Relaxed structures from a DFT study of Al substituting for Ti at the coincidence interface of C54 TiSi2(001) with Ru(0001)

They can include metastable forms and reference structures, such as a clean host or a free molecule. Learned potentials proposed many of the starting structures, and made any amorphous part.

A periodic cell (AlRu48Si56Ti27), relaxed in r2SCAN with the first 24 atoms held:
132
Lattice="9.5153 0 0 4.7153 8.2648 0 -1.969 -2.0813 23.2306" pbc="T T T"
Ru 2.445 -1.379 18.909
Ru 7.202 -1.379 18.909
Ru 4.803 2.753 18.909
Ru 9.56 2.753 18.909
Ru 0.071 0.02 18.952
Ru 4.828 0.02 18.952
Ru 2.451 1.391 18.99
Ru 7.209 1.391 18.99
Ru 2.429 4.152 18.952
Ru 7.186 4.152 18.952
Ru 4.808 5.523 18.99
Ru 9.566 5.523 18.99
Si -0.658 -1.303 20.881
Si 4.1 -1.303 20.881
Si 1.756 -0.006 20.886
Si 6.514 -0.006 20.886
Si 1.7 2.829 20.881
Si 6.458 2.829 20.881
Si 4.114 4.127 20.886
Si 8.872 4.127 20.886
Ti 4.128 1.396 21.057
Ti 8.885 1.396 21.057
Ti 6.485 5.529 21.057
Ti 11.243 5.529 21.057
Si 0.177 0.084 2.033
Si 4.934 0.084 2.032
Ti 2.591 1.479 2.044
Ti 7.35 1.478 2.041
Si 5.005 2.874 2.037
Si 9.762 2.876 2.04
Si 2.535 4.217 2.031
Si 7.293 4.217 2.032
Ti 4.948 5.611 2.042
Ti 9.706 5.611 2.045
Si 7.361 7.008 2.039
Si 12.119 7.008 2.038
Si 3.812 0.799 4.172
Si 8.568 0.801 4.174
Si 1.358 2.142 4.173
Si 6.118 2.138 4.168
Ti 3.763 3.534 4.17
Ti 8.519 3.535 4.175
Si 6.169 4.929 4.166
Si 10.924 4.928 4.173
Si 3.717 6.275 4.168
Si 8.477 6.277 4.173
Ti 6.122 7.67 4.174
Ti 10.878 7.668 4.173
Si 1.436 0.813 6.307
Si 6.193 0.815 6.302
Si 3.734 2.128 6.312
Si 8.496 2.123 6.309
Ti 6.149 3.536 6.292
Ti 10.906 3.537 6.306
Si 3.802 4.944 6.303
Si 8.545 4.941 6.307
Si 6.09 6.255 6.312
Si 10.85 6.262 6.303
Ti 8.494 7.669 6.305
Ti 13.255 7.662 6.302
Si 2.558 0.039 8.437
Si 7.32 0.031 8.435
Si 7.351 2.882 8.437
Si 4.889 4.116 8.399
Si 9.668 4.171 8.424
Si 9.717 7.007 8.43
Si 4.993 7.058 8.421
Ti 9.719 1.444 8.483
Ti 4.967 1.466 8.477
Si 2.615 2.892 8.451
Ti 7.318 5.594 8.486
Ti 12.056 5.583 8.453
Ti 2.495 1.455 10.523
Ti 7.255 1.457 10.509
Al 4.801 5.56 10.466
Ti 9.617 5.59 10.51
Si 4.869 0.085 10.685
Si 0.1 0.167 10.723
Si 4.888 2.688 10.719
Si 9.645 2.784 10.691
Si 2.409 4.199 10.685
Si 7.28 4.192 10.697
Si 7.308 6.948 10.704
Si 11.972 6.931 10.684
Ru 4.022 4.134 12.495
Ru 4.016 6.913 12.537
Ru 1.667 0.018 12.593
Ru 6.412 0.019 12.593
Ru 1.64 2.759 12.629
Ru 6.415 2.764 12.615
Ru 8.793 4.144 12.606
Ru 6.381 5.527 12.575
Ru 8.784 6.9 12.64
Ru 4.019 1.366 12.682
Ru 8.775 1.406 12.69
Ru 11.134 5.52 12.662
Ru 0.07 0.005 14.744
Ru 2.434 1.388 14.74
Ru 7.19 1.389 14.74
Ru 4.807 2.773 14.738
Ru 2.443 4.146 14.744
Ru 7.184 4.167 14.733
Ru 4.797 5.518 14.686
Ru 9.56 5.518 14.738
Ru 7.166 6.881 14.736
Ru 11.943 6.9 14.736
Ru 4.837 0.015 14.766
Ru 9.573 2.766 14.765
Ru -0.709 -1.379 16.805
Ru 4.041 -1.372 16.816
Ru 1.662 0.006 16.809
Ru 6.425 0.006 16.815
Ru 4.02 1.387 16.841
Ru 8.778 1.379 16.841
Ru 1.647 2.767 16.817
Ru 6.399 2.769 16.808
Ru 8.772 4.145 16.815
Ru 4.027 4.15 16.803
Ru 6.369 5.517 16.83
Ru 11.141 5.516 16.835
Si 0.57 -1.983 23.148
Si 5.328 -1.982 23.146
Ti 2.993 -0.598 23.104
Ti 7.751 -0.597 23.105
Si 0.658 0.783 23.137
Si 5.416 0.783 23.136
Si 2.929 2.149 23.147
Si 7.686 2.149 23.148
Ti 5.35 3.535 23.105
Ti 10.109 3.535 23.105
Si 3.015 4.916 23.138
Si 7.773 4.914 23.137

A periodic cell (AlRu48Si56Ti27), relaxed in r2SCAN with the first 24 atoms held:
132
Lattice="9.5153 0 0 4.7153 8.2648 0 -1.969 -2.0813 23.2306" pbc="T T T"
Ru 2.445 -1.379 18.909
Ru 7.202 -1.379 18.909
Ru 4.803 2.753 18.909
Ru 9.56 2.753 18.909
Ru 0.071 0.02 18.952
Ru 4.828 0.02 18.952
Ru 2.451 1.391 18.99
Ru 7.209 1.391 18.99
Ru 2.429 4.152 18.952
Ru 7.186 4.152 18.952
Ru 4.808 5.523 18.99
Ru 9.566 5.523 18.99
Si -0.658 -1.303 20.881
Si 4.1 -1.303 20.881
Si 1.756 -0.006 20.886
Si 6.514 -0.006 20.886
Si 1.7 2.829 20.881
Si 6.458 2.829 20.881
Si 4.114 4.127 20.886
Si 8.872 4.127 20.886
Ti 4.128 1.396 21.057
Ti 8.885 1.396 21.057
Ti 6.485 5.529 21.057
Ti 11.243 5.529 21.057
Si 0.191 0.092 2.024
Si 4.945 0.093 2.019
Ti 2.602 1.488 2.03
Ti 7.364 1.49 2.029
Si 5.019 2.889 2.025
Si 9.774 2.889 2.031
Si 2.545 4.225 2.02
Si 7.307 4.225 2.027
Ti 4.963 5.618 2.039
Ti 9.719 5.624 2.04
Si 7.373 7.019 2.032
Si 12.134 7.02 2.024
Si 3.839 0.822 4.154
Si 8.583 0.82 4.158
Si 1.383 2.156 4.16
Si 6.126 2.154 4.153
Ti 8.534 3.549 4.173
Ti 3.783 3.552 4.158
Si 6.184 4.942 4.167
Si 10.942 4.94 4.155
Si 3.736 6.301 4.153
Si 8.494 6.297 4.168
Ti 6.141 7.69 4.171
Ti 10.892 7.685 4.154
Si 1.475 0.837 6.297
Si 6.257 0.823 6.252
Si 8.506 2.135 6.303
Si 3.729 2.151 6.268
Ti 6.165 3.544 6.304
Ti 10.939 3.552 6.287
Si 3.8 4.968 6.274
Si 8.575 4.96 6.3
Si 6.115 6.282 6.301
Si 10.886 6.28 6.279
Ti 8.526 7.697 6.306
Ti 13.267 7.69 6.285
Si 2.507 0.001 8.423
Si 7.426 0.009 8.444
Si 2.556 2.947 8.45
Si 7.47 2.95 8.435
Si 9.696 4.189 8.422
Si 4.937 4.297 8.382
Si 9.729 6.927 8.399
Si 4.99 7.031 8.433
Al 5.017 1.477 8.456
Ti 9.751 1.478 8.459
Ti 7.335 5.606 8.467
Ti 12.095 5.609 8.456
Ti 2.518 1.476 10.496
Ti 7.24 1.467 10.48
Ti 4.877 5.594 10.505
Ti 9.634 5.613 10.511
Si 4.839 0.033 10.708
Si 0.109 0.109 10.68
Si 9.655 2.78 10.688
Si 4.874 2.854 10.709
Si 2.484 4.244 10.697
Si 7.23 4.24 10.687
Si 7.273 6.915 10.695
Si 12.029 6.907 10.691
Ru 1.666 0.014 12.566
Ru 6.426 0.014 12.553
Ru 4.015 1.387 12.622
Ru 1.656 2.758 12.602
Ru 6.414 2.756 12.602
Ru 8.777 4.149 12.579
Ru 4.012 4.174 12.616
Ru 4.011 6.889 12.618
Ru 8.759 6.874 12.643
Ru 8.759 1.384 12.652
Ru 6.367 5.515 12.664
Ru 11.125 5.509 12.665
Ru 0.071 0.017 14.749
Ru 4.83 0.018 14.748
Ru 2.442 1.383 14.718
Ru 7.187 1.383 14.73
Ru 4.811 2.755 14.745
Ru 9.567 2.755 14.745
Ru 4.792 5.521 14.742
Ru 9.549 5.511 14.74
Ru 11.921 6.897 14.748
Ru 2.424 4.142 14.761
Ru 7.184 4.14 14.751
Ru 7.16 6.894 14.755
Ru -0.718 -1.367 16.815
Ru 4.042 -1.371 16.815
Ru 1.66 0.011 16.813
Ru 6.419 0.011 16.814
Ru 4.017 1.382 16.838
Ru 8.774 1.381 16.838
Ru 1.641 2.756 16.812
Ru 6.4 2.759 16.815
Ru 4.019 4.138 16.816
Ru 8.775 4.137 16.814
Ru 6.376 5.513 16.841
Ru 11.133 5.514 16.841
Si 0.576 -1.975 23.142
Si 5.334 -1.974 23.141
Ti 3 -0.588 23.098
Ti 7.758 -0.588 23.101
Si 0.666 0.793 23.13
Si 5.423 0.792 23.131
Si 2.934 2.161 23.14
Si 7.692 2.159 23.145
Ti 5.358 3.544 23.101
Ti 10.115 3.544 23.098
Si 3.023 4.922 23.133
Si 7.781 4.921 23.129

A slab (AlRu48Si56Ti27), relaxed in r2SCAN with the first 24 atoms held:
132
Lattice="9.5153 0 0 4.7153 8.2648 0 0 0 34.15" pbc="T T F"
Ru 4.803 2.753 12.722
Ru 9.56 2.753 12.722
Ru 7.16 6.886 12.722
Ru 11.917 6.886 12.722
Ru 0.071 0.02 12.765
Ru 4.828 0.02 12.765
Ru 2.451 1.391 12.802
Ru 7.209 1.391 12.802
Ru 2.429 4.152 12.765
Ru 7.186 4.152 12.765
Ru 4.808 5.523 12.802
Ru 9.566 5.523 12.802
Si 1.7 2.829 14.694
Si 6.458 2.829 14.694
Si 4.114 4.127 14.698
Si 8.872 4.127 14.698
Si 4.057 6.962 14.694
Si 8.815 6.962 14.694
Si 6.471 8.259 14.698
Si 11.229 8.259 14.698
Ti 4.128 1.396 14.869
Ti 8.885 1.396 14.869
Ti 6.485 5.529 14.869
Ti 11.243 5.529 14.869
Ru 1.663 0.003 6.504
Ru 6.421 0.003 6.504
Ru 4.032 1.383 6.506
Ru 8.79 1.383 6.506
Ru 1.649 2.764 6.504
Ru 6.407 2.764 6.504
Ru 4.021 4.136 6.504
Ru 8.779 4.136 6.504
Ru 6.39 5.515 6.506
Ru 11.148 5.515 6.506
Ru 4.007 6.896 6.504
Ru 8.765 6.897 6.504
Ru 0.073 0.011 8.525
Ru 4.831 0.011 8.525
Ru 2.446 1.387 8.525
Ru 7.203 1.387 8.525
Ru 4.816 2.761 8.523
Ru 9.574 2.761 8.523
Ru 2.431 4.144 8.526
Ru 7.189 4.143 8.525
Ru 4.803 5.519 8.525
Ru 9.561 5.519 8.524
Ru 7.174 6.893 8.523
Ru 11.932 6.894 8.523
Ru 1.664 0.004 10.619
Ru 6.421 0.004 10.62
Ru 4.026 1.385 10.639
Ru 8.784 1.385 10.639
Ru 1.639 2.765 10.62
Ru 6.396 2.765 10.62
Ru 4.021 4.136 10.619
Ru 8.779 4.136 10.619
Ru 6.384 5.517 10.639
Ru 11.142 5.517 10.639
Ru 3.996 6.897 10.62
Ru 8.754 6.897 10.62
Si 0.665 0.798 16.947
Si 5.424 0.798 16.945
Ti 5.359 3.55 16.915
Ti 10.116 3.55 16.917
Si 3.023 4.929 16.946
Si 7.78 4.929 16.948
Ti 7.716 7.682 16.916
Ti 12.474 7.683 16.915
Si 2.935 2.162 16.958
Si 7.693 2.165 16.959
Si 5.293 6.296 16.958
Si 10.05 6.296 16.956
Si 3.046 0.808 19.08
Si 7.801 0.809 19.078
Si 5.334 2.149 19.071
Si 10.091 2.152 19.075
Ti 2.991 3.545 19.083
Ti 7.748 3.545 19.09
Si 5.406 4.94 19.08
Si 10.16 4.944 19.08
Si 7.692 6.283 19.076
Si 12.451 6.286 19.069
Ti 5.349 7.678 19.085
Ti 10.105 7.678 19.08
Si 4.165 0.081 21.211
Si 8.919 0.087 21.206
Ti 1.805 1.474 21.212
Ti 6.564 1.481 21.214
Si 4.214 2.868 21.206
Si 8.971 2.87 21.22
Si 6.518 4.212 21.221
Si 11.277 4.215 21.206
Ti 4.166 5.604 21.205
Ti 8.923 5.608 21.219
Si 6.57 6.997 21.212
Si 11.326 7.003 21.201
Si 1.794 0.07 23.34
Si 6.548 0.071 23.317
Ti 4.183 1.484 23.336
Ti 8.945 1.468 23.346
Si 1.827 2.9 23.337
Si 4.143 4.187 23.346
Ti 11.303 5.611 23.327
Si 4.195 7.004 23.317
Si 8.932 7.017 23.342
Si 6.592 2.877 23.365
Si 8.898 4.199 23.355
Ti 6.544 5.606 23.351
Si 5.39 0.768 25.441
Si 2.926 2.117 25.443
Si 3.059 5.01 25.424
Ti 12.481 7.648 25.446
Si 0.677 0.806 25.479
Si 7.738 2.11 25.495
Ti 10.107 3.534 25.536
Ti 5.386 3.562 25.549
Si 7.77 4.953 25.476
Si 5.304 6.295 25.482
Si 10.099 6.278 25.469
Ti 7.731 7.713 25.519
Al 2.994 3.604 27.495
Si 5.561 1.945 27.574
Si 9.894 1.965 27.643
Ti 7.755 3.538 27.581
Si 5.519 5.125 27.644
Si 10.138 5.09 27.624
Si 7.767 6.213 27.612
Ti 5.369 7.687 27.633
Ti 10.085 7.676 27.602
Si 7.764 0.703 27.674
Si 3.069 0.963 27.685
Si 12.476 6.527 27.761

A slab (AlRu48Si56Ti27), relaxed in r2SCAN with the first 24 atoms held:
132
Lattice="9.5153 0 0 4.7153 8.2648 0 0 0 34.15" pbc="T T F"
Ru 4.803 2.753 12.722
Ru 9.56 2.753 12.722
Ru 7.16 6.886 12.722
Ru 11.917 6.886 12.722
Ru 0.071 0.02 12.765
Ru 4.828 0.02 12.765
Ru 2.451 1.391 12.802
Ru 7.209 1.391 12.802
Ru 2.429 4.152 12.765
Ru 7.186 4.152 12.765
Ru 4.808 5.523 12.802
Ru 9.566 5.523 12.802
Si 1.7 2.829 14.694
Si 6.458 2.829 14.694
Si 4.114 4.127 14.698
Si 8.872 4.127 14.698
Si 4.057 6.962 14.694
Si 8.815 6.962 14.694
Si 6.471 8.259 14.698
Si 11.229 8.259 14.698
Ti 4.128 1.396 14.869
Ti 8.885 1.396 14.869
Ti 6.485 5.529 14.869
Ti 11.243 5.529 14.869
Al 4.802 5.525 4.683
Ru 1.666 0.012 6.504
Ru 6.436 0.007 6.5
Ru 4.018 1.399 6.502
Ru 8.778 1.371 6.502
Ru 1.663 2.759 6.5
Ru 6.411 2.755 6.504
Ru 3.969 4.048 6.474
Ru 8.769 4.155 6.5
Ru 6.491 5.514 6.478
Ru 11.138 5.516 6.506
Ru 8.76 6.88 6.5
Ru 13.467 6.989 6.476
Ru 0.079 0.023 8.534
Ru 4.829 0.012 8.523
Ru 2.445 1.388 8.522
Ru 7.204 1.385 8.521
Ru 4.822 2.751 8.53
Ru 9.572 2.763 8.52
Ru 2.42 4.142 8.532
Ru 7.192 4.134 8.533
Ru 4.802 5.52 8.505
Ru 9.559 5.519 8.522
Ru 7.178 6.902 8.528
Ru 11.917 6.894 8.529
Ru 1.665 0.002 10.623
Ru 6.419 0.006 10.622
Ru 4.025 1.382 10.642
Ru 8.783 1.388 10.641
Ru 1.636 2.763 10.622
Ru 6.397 2.766 10.623
Ru 4.021 4.142 10.61
Ru 8.781 4.137 10.622
Ru 6.378 5.518 10.63
Ru 11.142 5.516 10.643
Ru 3.996 6.895 10.609
Ru 8.756 6.898 10.622
Si 0.665 0.797 16.945
Si 5.423 0.796 16.946
Ti 5.359 3.548 16.915
Ti 10.115 3.55 16.917
Si 3.023 4.927 16.946
Si 7.781 4.93 16.947
Ti 7.716 7.682 16.916
Ti 12.473 7.68 16.915
Si 2.935 2.163 16.958
Si 7.692 2.163 16.956
Si 5.292 6.294 16.957
Si 10.048 6.294 16.958
Si 3.044 0.809 19.082
Si 7.803 0.807 19.076
Si 5.327 2.152 19.074
Si 10.093 2.151 19.073
Ti 2.991 3.545 19.087
Ti 7.748 3.544 19.084
Si 5.405 4.94 19.077
Si 10.167 4.94 19.084
Si 7.693 6.284 19.073
Si 12.452 6.284 19.073
Ti 5.349 7.677 19.08
Ti 10.106 7.677 19.085
Si 4.167 0.095 21.213
Si 8.922 0.086 21.202
Ti 1.805 1.48 21.214
Ti 6.565 1.479 21.204
Si 4.216 2.879 21.228
Si 8.973 2.872 21.21
Si 6.518 4.209 21.21
Si 11.277 4.209 21.228
Ti 4.168 5.601 21.207
Ti 8.923 5.609 21.212
Si 6.569 7.001 21.207
Si 11.326 6.991 21.212
Si 1.8 0.087 23.333
Si 6.548 0.084 23.307
Ti 8.948 1.474 23.336
Si 6.586 2.869 23.346
Si 8.916 4.207 23.341
Ti 6.543 5.603 23.334
Si 4.186 6.996 23.31
Si 8.926 7.009 23.323
Ti 4.166 1.484 23.362
Si 1.852 2.885 23.374
Si 4.123 4.203 23.378
Ti 11.332 5.606 23.363
Si 0.672 0.791 25.44
Si 5.382 0.758 25.44
Si 5.311 6.313 25.421
Si 10.084 6.315 25.434
Ti 12.466 7.633 25.418
Si 7.732 2.095 25.479
Ti 10.073 3.528 25.522
Ti 5.419 3.551 25.52
Si 7.761 4.936 25.459
Ti 7.727 7.693 25.487
Si 3.007 2.309 25.614
Si 2.978 4.827 25.663
Si 5.374 1.94 27.544
Si 5.375 5.146 27.534
Si 10.12 5.136 27.53
Si 7.753 0.69 27.611
Si 3.008 0.933 27.591
Si 9.969 1.941 27.571
Ti 7.717 3.512 27.561
Si 7.72 6.178 27.578
Ti 5.385 7.671 27.584
Ti 10.077 7.667 27.598
Si 12.459 6.399 27.664

A slab (AlRu48Si56Ti27), relaxed in r2SCAN with the first 24 atoms held:
132
Lattice="9.5153 0 0 4.7153 8.2648 0 0 0 34.15" pbc="T T F"
Ru 4.803 2.753 12.722
Ru 9.56 2.753 12.722
Ru 7.16 6.886 12.722
Ru 11.917 6.886 12.722
Ru 0.071 0.02 12.765
Ru 4.828 0.02 12.765
Ru 2.451 1.391 12.802
Ru 7.209 1.391 12.802
Ru 2.429 4.152 12.765
Ru 7.186 4.152 12.765
Ru 4.808 5.523 12.802
Ru 9.566 5.523 12.802
Si 1.7 2.829 14.694
Si 6.458 2.829 14.694
Si 4.114 4.127 14.698
Si 8.872 4.127 14.698
Si 4.057 6.962 14.694
Si 8.815 6.962 14.694
Si 6.471 8.259 14.698
Si 11.229 8.259 14.698
Ti 4.128 1.396 14.869
Ti 8.885 1.396 14.869
Ti 6.485 5.529 14.869
Ti 11.243 5.529 14.869
Ru 1.663 0.003 6.504
Ru 6.421 0.004 6.504
Ru 4.032 1.383 6.506
Ru 8.79 1.383 6.506
Ru 1.649 2.764 6.504
Ru 6.407 2.765 6.504
Ru 4.021 4.136 6.504
Ru 8.779 4.136 6.504
Ru 6.39 5.515 6.506
Ru 11.148 5.515 6.506
Ru 4.007 6.897 6.504
Ru 8.765 6.897 6.504
Ru 0.073 0.011 8.526
Ru 4.831 0.011 8.525
Ru 2.446 1.387 8.525
Ru 7.203 1.387 8.524
Ru 4.816 2.761 8.523
Ru 9.574 2.761 8.523
Ru 2.431 4.144 8.525
Ru 7.189 4.144 8.526
Ru 4.803 5.519 8.525
Ru 9.561 5.519 8.524
Ru 7.174 6.894 8.523
Ru 11.932 6.894 8.523
Ru 1.664 0.004 10.62
Ru 6.421 0.004 10.619
Ru 4.026 1.385 10.639
Ru 8.784 1.385 10.639
Ru 1.639 2.765 10.62
Ru 6.397 2.765 10.619
Ru 4.021 4.136 10.62
Ru 8.779 4.136 10.619
Ru 6.384 5.517 10.639
Ru 11.142 5.517 10.639
Ru 3.996 6.897 10.62
Ru 8.754 6.897 10.62
Si 0.667 0.799 16.946
Si 5.424 0.797 16.946
Ti 5.359 3.55 16.915
Ti 10.117 3.55 16.918
Si 3.024 4.929 16.948
Si 7.782 4.929 16.945
Ti 7.717 7.683 16.914
Ti 12.475 7.683 16.915
Si 2.935 2.166 16.957
Si 7.694 2.165 16.961
Si 5.293 6.297 16.957
Si 10.05 6.296 16.958
Si 3.047 0.813 19.078
Si 7.805 0.811 19.076
Si 10.092 2.15 19.075
Si 5.337 2.152 19.07
Ti 2.992 3.544 19.09
Ti 7.75 3.548 19.09
Si 5.403 4.942 19.077
Si 10.163 4.944 19.081
Si 7.693 6.281 19.071
Si 12.45 6.282 19.069
Ti 5.347 7.677 19.083
Ti 10.11 7.68 19.083
Si 4.151 0.084 21.207
Si 8.924 0.078 21.212
Ti 1.813 1.477 21.219
Ti 6.562 1.475 21.21
Si 4.216 2.868 21.218
Si 8.971 2.863 21.213
Si 6.52 4.22 21.218
Si 11.28 4.224 21.212
Ti 4.171 5.612 21.21
Ti 8.919 5.611 21.219
Si 6.585 7.004 21.208
Si 11.327 7.009 21.212
Si 1.763 0.062 23.32
Si 6.515 0.08 23.339
Ti 8.968 1.46 23.341
Si 1.807 2.89 23.343
Si 6.613 2.869 23.339
Si 4.123 4.217 23.338
Si 8.929 4.196 23.343
Ti 11.285 5.627 23.341
Si 4.221 7.006 23.34
Si 8.973 7.024 23.32
Ti 4.187 1.484 23.365
Ti 6.549 5.604 23.366
Ti 12.482 7.675 25.443
Si 0.589 0.791 25.489
Si 5.491 0.902 25.51
Si 7.718 2.079 25.498
Si 2.988 2.312 25.462
Ti 5.367 3.542 25.459
Ti 10.125 3.542 25.539
Si 7.747 4.773 25.462
Si 3.017 5.006 25.497
Si 5.244 6.183 25.511
Si 10.146 6.294 25.488
Al 7.725 7.675 25.548
Si 10.205 1.956 27.643
Ti 7.811 3.437 27.606
Ti 2.927 3.648 27.606
Si 10.046 5.129 27.642
Ti 5.515 7.614 27.582
Ti 9.93 7.735 27.58
Si 7.853 0.626 27.707
Si 3.029 1.067 27.672
Si 5.264 2.292 27.711
Si 5.475 4.789 27.712
Si 7.705 6.018 27.672
Si 12.389 6.458 27.708

A slab (AlRu48Si56Ti27), relaxed in r2SCAN with the first 24 atoms held:
132
Lattice="9.5153 0 0 4.7153 8.2648 0 0 0 34.15" pbc="T T F"
Ru 4.803 2.753 12.722
Ru 9.56 2.753 12.722
Ru 7.16 6.886 12.722
Ru 11.917 6.886 12.722
Ru 0.071 0.02 12.765
Ru 4.828 0.02 12.765
Ru 2.451 1.391 12.802
Ru 7.209 1.391 12.802
Ru 2.429 4.152 12.765
Ru 7.186 4.152 12.765
Ru 4.808 5.523 12.802
Ru 9.566 5.523 12.802
Si 1.7 2.829 14.694
Si 6.458 2.829 14.694
Si 4.114 4.127 14.698
Si 8.872 4.127 14.698
Si 4.057 6.962 14.694
Si 8.815 6.962 14.694
Si 6.471 8.259 14.698
Si 11.229 8.259 14.698
Ti 4.128 1.396 14.869
Ti 8.885 1.396 14.869
Ti 6.485 5.529 14.869
Ti 11.243 5.529 14.869
Ru 1.663 0.004 6.504
Ru 6.421 0.004 6.504
Ru 4.032 1.383 6.506
Ru 8.79 1.383 6.506
Ru 1.649 2.764 6.504
Ru 6.407 2.764 6.504
Ru 4.021 4.136 6.504
Ru 8.778 4.136 6.504
Ru 6.39 5.515 6.506
Ru 11.148 5.515 6.506
Ru 4.007 6.896 6.504
Ru 8.765 6.897 6.504
Ru 0.073 0.011 8.526
Ru 4.831 0.011 8.525
Ru 2.446 1.387 8.525
Ru 7.203 1.387 8.524
Ru 4.816 2.761 8.523
Ru 9.574 2.761 8.522
Ru 2.431 4.144 8.525
Ru 7.189 4.144 8.525
Ru 4.803 5.519 8.525
Ru 9.561 5.519 8.524
Ru 7.174 6.894 8.523
Ru 11.932 6.894 8.523
Ru 1.664 0.004 10.62
Ru 6.421 0.004 10.62
Ru 4.026 1.385 10.639
Ru 8.784 1.385 10.639
Ru 1.638 2.765 10.62
Ru 6.396 2.765 10.619
Ru 4.021 4.136 10.619
Ru 8.779 4.136 10.619
Ru 6.384 5.517 10.639
Ru 11.142 5.517 10.639
Ru 3.996 6.897 10.62
Ru 8.754 6.897 10.619
Si 5.425 0.795 16.944
Ti 5.359 3.55 16.91
Ti 10.117 3.55 16.92
Si 3.025 4.93 16.944
Si 7.782 4.931 16.948
Ti 7.717 7.683 16.919
Ti 12.475 7.684 16.912
Si 0.667 0.797 16.95
Si 2.935 2.162 16.959
Si 7.693 2.164 16.958
Si 5.293 6.301 16.956
Si 10.051 6.297 16.961
Si 3.044 0.811 19.087
Si 7.808 0.81 19.072
Si 5.334 2.149 19.06
Si 10.095 2.147 19.08
Ti 2.989 3.546 19.081
Ti 7.754 3.546 19.086
Si 5.411 4.944 19.067
Si 10.161 4.947 19.084
Si 7.696 6.283 19.081
Si 12.448 6.285 19.06
Ti 5.351 7.675 19.093
Ti 10.105 7.682 19.09
Si 4.166 0.09 21.224
Si 8.922 0.094 21.208
Ti 1.812 1.479 21.235
Ti 6.563 1.482 21.2
Si 4.232 2.875 21.198
Si 8.971 2.872 21.223
Si 6.504 4.21 21.207
Si 11.282 4.214 21.214
Ti 4.171 5.613 21.189
Ti 8.924 5.607 21.233
Si 6.572 6.995 21.227
Si 11.333 6.998 21.2
Si 6.548 0.077 23.312
Si 6.697 2.868 23.304
Si 4.029 4.224 23.27
Ti 11.308 5.626 23.34
Si 4.194 7.005 23.311
Si 1.805 0.062 23.373
Ti 4.184 1.503 23.357
Ti 8.945 1.466 23.356
Si 1.817 2.894 23.367
Si 8.92 4.194 23.368
Ti 6.552 5.579 23.368
Si 8.935 7.022 23.366
Al 5.305 3.546 25.318
Si 5.428 0.759 25.438
Si 5.336 6.334 25.444
Si 0.676 0.777 25.518
Si 2.878 2.127 25.5
Si 7.819 2.051 25.547
Si 7.852 4.95 25.502
Si 2.92 5.042 25.509
Si 10.079 6.305 25.5
Ti 12.489 7.677 25.453
Ti 10.129 3.537 25.558
Ti 7.743 7.683 25.575
Si 5.439 2.301 27.585
Ti 7.926 3.454 27.629
Ti 3.034 3.664 27.571
Si 5.555 4.73 27.622
Si 10.16 5.142 27.646
Ti 5.384 7.513 27.613
Ti 10.056 7.805 27.604
Si 7.857 0.644 27.733
Si 3.08 1.038 27.68
Si 10.187 1.925 27.673
Si 7.734 6.089 27.669
Si 12.356 6.464 27.753
